Relaxed structures: P-3m1 MgCl2(0001) on Fdd2 PdF4(100)

7 cells of MgCl2(0001) on 3 of PdF4(100), with [1-540] along [010]; the film is strained by +1.2% and −1.3% in the plane and −0.1% along its normal. The learned potential PET-MAD placed the film on the substrate, for up to three pairs of terminations. DFT then relaxed up to 6 Å on each side of the interface, with the rest of the substrate held and the rest of the film rigid, and the same atoms of each slab alone.

The interface (56 Cl, 120 F, 28 Mg and 30 Pd atoms), relaxed in r2SCAN+rVV10:
234
Lattice="8.1213 4.8072 0 -8.3288 4.8072 0 0 0 60.48" pbc="T T F"
F -2.057 1.442 7.195
F -4.903 6.25 7.195
F 0.581 6.25 7.195
F -6.245 3.71 7.537
F -0.762 3.71 7.537
F 4.721 3.71 7.537
Pd -1.21 2.283 8.603
Pd -4.056 7.09 8.603
Pd 1.428 7.09 8.603
F -2.762 3.004 9.275
F 2.721 3.004 9.275
F -0.124 7.811 9.275
F -4.275 5.419 9.7
F 1.208 5.419 9.7
F 6.691 5.419 9.7
F -7.002 5.405 9.859
F -1.519 5.405 9.859
F 3.965 5.405 9.859
F -0.095 3.046 10.053
F -2.941 7.854 10.053
F 2.543 7.854 10.053
Pd -5.63 4.822 10.953
Pd -0.147 4.822 10.953
Pd 5.337 4.822 10.953
F -2.735 1.612 11.881
F -5.58 6.419 11.881
F -0.097 6.419 11.881
F -4.146 4.039 12.06
F 1.338 4.039 12.06
F 6.821 4.039 12.06
F 0.018 1.573 12.213
F -6.897 4.036 12.202
F -1.414 4.036 12.202
F 4.07 4.036 12.202
F -2.827 6.381 12.213
F 2.656 6.381 12.213
Pd -0.042 0.071 13.274
Pd -2.888 4.879 13.274
Pd 2.596 4.879 13.274
F -2.861 3.173 14.334
F 2.622 3.173 14.334
F -4.251 5.545 14.335
F 1.232 5.545 14.335
F 6.716 5.545 14.335
F -0.223 7.98 14.334
F -0.086 3.142 14.487
F -7.026 5.576 14.488
F -1.543 5.576 14.488
F 3.941 5.576 14.488
F -2.932 7.949 14.487
F 2.551 7.949 14.487
Pd -4.207 2.475 15.549
Pd 1.277 2.475 15.549
Pd -1.569 7.282 15.549
F -2.724 1.631 16.609
F -4.136 3.991 16.61
F 1.348 3.991 16.61
F -5.569 6.439 16.609
F -0.086 6.439 16.609
F -1.498 8.798 16.61
F 0.018 1.631 16.763
F -6.877 3.991 16.762
F -1.394 3.991 16.762
F 4.09 3.991 16.762
F -2.828 6.439 16.763
F 2.656 6.439 16.763
Pd -1.465 2.475 17.824
Pd 4.018 2.475 17.824
Pd 1.173 7.282 17.824
F -2.828 3.142 18.885
F 2.655 3.142 18.885
F -4.284 5.576 18.884
F 1.199 5.576 18.884
F 6.683 5.576 18.884
F -0.19 7.949 18.885
F -0.12 3.173 19.038
F -6.993 5.545 19.037
F -1.509 5.545 19.037
F 3.974 5.545 19.037
F -2.965 7.98 19.038
F 2.518 7.98 19.038
Pd -5.629 4.879 20.099
Pd -0.146 4.879 20.099
Pd 5.337 4.879 20.099
F -2.713 1.587 21.16
F -4.147 4.035 21.159
F 1.337 4.035 21.159
F -5.558 6.395 21.16
F -0.075 6.394 21.16
F -1.509 8.842 21.159
F 0.029 1.587 21.312
F -6.888 4.035 21.313
F -1.405 4.035 21.313
F 4.078 4.035 21.313
F -2.817 6.395 21.312
F 2.667 6.395 21.312
Pd -0.042 0.071 22.374
Pd -2.888 4.879 22.374
Pd 2.596 4.879 22.374
F -2.861 3.173 23.434
F 2.622 3.173 23.434
F -4.251 5.545 23.435
F 1.232 5.545 23.435
F 6.716 5.545 23.435
F -0.223 7.98 23.434
F -0.086 3.142 23.587
F -7.026 5.576 23.588
F -1.543 5.576 23.588
F 3.941 5.576 23.588
F -2.932 7.949 23.587
F 2.551 7.949 23.587
Pd -4.213 2.481 24.647
Pd -1.573 7.289 24.642
Pd 1.269 2.482 24.652
F -4.161 3.985 25.696
F 1.324 3.984 25.707
F -1.519 8.789 25.701
F -0.074 1.671 25.808
F 2.698 1.713 25.839
F 2.561 6.448 25.774
F -2.902 6.452 25.777
F -0.166 6.516 25.835
F -2.799 1.733 25.856
F -6.865 4.08 26.386
F 4.085 4.087 26.408
F -1.395 4.112 26.474
Pd -1.404 2.368 27.113
Pd -4.22 7.158 27.067
Pd 1.241 7.158 27.064
F -4.155 5.27 27.637
F 1.196 5.279 27.668
F 6.697 5.278 27.654
F -2.712 7.462 28.238
F 2.788 7.452 28.18
F 0.114 2.646 28.284
F 2.857 2.811 28.449
F -2.637 2.845 28.539
F 0.01 7.648 28.471
Pd -4.242 4.015 29.179
Pd 1.329 3.995 29.188
Pd 6.785 4.017 29.192
F -5.738 4.901 29.778
F 5.351 4.892 29.944
F -0.122 0.309 30.031
F -0.09 4.847 29.994
F 2.559 5.073 30.034
F -3.094 5.095 30.132
F 1.434 2.728 30.527
F -4.345 2.801 30.568
F -1.519 7.592 30.574
Cl 4.021 3.85 33.018
Cl -5.416 5.226 33.021
Cl -1.89 5.888 33.033
Cl 1.613 6.586 33.011
Cl -2.964 2.46 33.073
Cl 0.483 3.161 33.122
Cl 7.538 4.546 33.072
Mg 0.964 1.094 34.429
Mg -4.967 3.164 34.357
Mg 2.064 4.549 34.393
Mg 5.56 5.211 34.409
Mg -3.867 6.601 34.36
Mg -0.352 7.278 34.375
Mg -1.473 3.861 34.453
Cl -1.02 1.782 35.82
Cl 2.509 2.484 35.782
Cl -3.45 4.55 35.78
Cl 0.089 5.246 35.795
Cl 3.589 5.92 35.777
Cl -2.328 7.96 35.773
Cl 1.195 8.645 35.776
Cl 0.938 1.062 38.871
Cl -4.982 3.122 38.871
Cl -1.471 3.809 38.871
Cl 2.039 4.496 38.871
Cl 5.549 5.183 38.871
Cl -3.881 6.556 38.871
Cl -0.37 7.243 38.871
Mg -1.033 1.753 40.238
Mg 2.477 2.44 40.238
Mg -3.443 4.5 40.238
Mg 0.068 5.186 40.238
Mg 3.578 5.873 40.238
Mg -2.342 7.933 40.238
Mg 1.168 8.62 40.238
Cl -3.003 2.444 41.603
Cl 0.507 3.131 41.603
Cl 4.017 3.818 41.603
Cl 7.528 4.504 41.603
Cl -5.412 5.191 41.603
Cl -1.902 5.878 41.603
Cl 1.608 6.565 41.603
Cl 0.938 1.062 44.709
Cl -4.982 3.122 44.709
Cl -1.471 3.809 44.709
Cl 2.039 4.496 44.709
Cl 5.549 5.183 44.709
Cl -3.881 6.556 44.709
Cl -0.37 7.243 44.709
Mg -1.033 1.753 46.076
Mg 2.477 2.44 46.076
Mg -3.443 4.5 46.076
Mg 0.068 5.186 46.076
Mg 3.578 5.873 46.076
Mg -2.342 7.933 46.076
Mg 1.168 8.62 46.076
Cl -3.003 2.444 47.442
Cl 0.507 3.131 47.442
Cl 4.017 3.818 47.442
Cl 7.528 4.504 47.442
Cl -5.412 5.191 47.442
Cl -1.902 5.878 47.442
Cl 1.608 6.565 47.442
Cl 0.956 1.105 50.51
Cl -4.964 3.165 50.51
Cl -1.453 3.852 50.51
Cl 2.057 4.538 50.51
Cl 5.567 5.225 50.51
Cl -3.863 6.598 50.51
Cl -0.352 7.285 50.51
Mg -1.016 1.797 51.875
Mg 2.495 2.484 51.875
Mg -3.425 4.544 51.875
Mg 0.085 5.231 51.875
Mg 3.595 5.918 51.875
Mg -2.324 7.978 51.875
Mg 1.186 8.665 51.875
Cl -2.986 2.486 53.249
Cl 0.525 3.173 53.249
Cl 4.035 3.86 53.249
Cl 7.545 4.547 53.249
Cl -5.395 5.233 53.249
Cl -1.885 5.92 53.249
Cl 1.625 6.607 53.249

The strained slab of P-3m1 MgCl2(0001) alone (56 Cl and 28 Mg atoms), relaxed in r2SCAN+rVV10:
84
Lattice="8.1213 4.8072 0 -8.3288 4.8072 0 0 0 33.6" pbc="T T F"
Cl -2.996 2.417 6.673
Cl 0.514 3.104 6.673
Cl 4.025 3.79 6.673
Cl 7.534 4.478 6.673
Cl -5.405 5.164 6.673
Cl -1.895 5.851 6.673
Cl 1.615 6.538 6.673
Mg -4.967 3.11 8.049
Mg 2.053 4.483 8.05
Mg 5.563 5.17 8.05
Mg -3.866 6.543 8.049
Mg -0.357 7.231 8.049
Mg 0.952 1.049 8.05
Mg -1.457 3.797 8.051
Cl -1.016 1.739 9.417
Cl 2.494 2.425 9.417
Cl -3.426 4.486 9.417
Cl 0.084 5.173 9.417
Cl 3.595 5.86 9.417
Cl -2.326 7.92 9.417
Cl 1.185 8.606 9.417
Cl 0.937 1.007 12.549
Cl -4.982 3.067 12.549
Cl -1.472 3.754 12.549
Cl 2.038 4.441 12.549
Cl 5.548 5.127 12.549
Cl -3.881 6.501 12.549
Cl -0.371 7.188 12.549
Mg -1.034 1.698 13.916
Mg 2.476 2.384 13.916
Mg -3.443 4.445 13.916
Mg 0.067 5.131 13.916
Mg 3.577 5.818 13.916
Mg -2.342 7.878 13.916
Mg 1.168 8.565 13.916
Cl -3.004 2.389 15.281
Cl 0.506 3.076 15.281
Cl 4.017 3.762 15.281
Cl -5.413 5.136 15.281
Cl -1.903 5.823 15.281
Cl 1.607 6.509 15.281
Cl -0.802 9.256 15.281
Cl 0.937 1.007 18.387
Cl -4.982 3.067 18.387
Cl -1.472 3.754 18.387
Cl 2.038 4.441 18.387
Cl 5.548 5.127 18.387
Cl -3.881 6.501 18.387
Cl -0.371 7.188 18.387
Mg -1.034 1.698 19.754
Mg 2.476 2.384 19.754
Mg -3.443 4.445 19.754
Mg 0.067 5.131 19.754
Mg 3.577 5.818 19.754
Mg -2.342 7.878 19.754
Mg 1.168 8.565 19.754
Cl -3.004 2.389 21.12
Cl 0.506 3.076 21.12
Cl 4.017 3.762 21.12
Cl -5.413 5.136 21.12
Cl -1.903 5.823 21.12
Cl 1.607 6.509 21.12
Cl -0.802 9.256 21.12
Cl 0.955 1.049 24.188
Cl -4.964 3.11 24.188
Cl -1.454 3.796 24.188
Cl 2.056 4.483 24.188
Cl 5.566 5.17 24.188
Cl -3.863 6.543 24.188
Cl -0.353 7.23 24.188
Mg -1.016 1.742 25.553
Mg 2.494 2.429 25.553
Mg -3.426 4.489 25.553
Mg 0.085 5.176 25.553
Mg 3.595 5.862 25.553
Mg -2.325 7.923 25.553
Mg 1.185 8.61 25.553
Cl -2.986 2.431 26.927
Cl 0.524 3.118 26.927
Cl 4.034 3.805 26.927
Cl 7.544 4.492 26.927
Cl -5.396 5.178 26.927
Cl -1.885 5.865 26.927
Cl 1.625 6.552 26.927
